Relaxed structures: R-3m NaTmS2(0001) on Fm-3m CaF2(111)

2 cells of NaTmS2(0001) on 2 of CaF2(111), with [11-20] along [10-1]; the film is strained by −1.5% and −1.5% in the plane and +1.3% along its normal. The learned potential PET-MAD placed the film on the substrate, for up to three pairs of terminations. DFT then relaxed up to 6 Å on each side of the interface, with the rest of the substrate held and the rest of the film rigid, and the same atoms of each slab alone.

The strained slab of R-3m NaTmS2(0001) alone (6 Na, 12 S and 6 Tm atoms), relaxed in r2SCAN+rVV10:
24
Lattice="3.8374 0 0 0 6.6465 0 0 0 33.6" pbc="T T F"
Na 0.011 2.34 7.236
S 1.929 3.482 8.629
S 0.011 0.142 8.666
Tm 1.929 1.236 10.176
Tm 0.011 4.603 10.151
S 0.011 2.38 11.673
S 1.929 5.674 11.678
Na 0.011 0.151 13.482
Na 1.929 3.474 13.482
S 1.93 1.26 15.282
S 0.011 4.583 15.282
Tm 0.012 2.366 16.799
Tm 1.931 5.69 16.799
S 0.011 0.151 18.316
S 1.93 3.474 18.316
Na 1.929 1.259 20.116
Na 0.011 4.582 20.116
S 0.01 2.351 21.911
S 1.928 5.705 21.903
Tm 0.009 0.135 23.483
Tm 1.927 3.493 23.453
S 0.011 4.589 25.008
S 1.929 1.25 25.054
Na 0.011 2.393 26.444
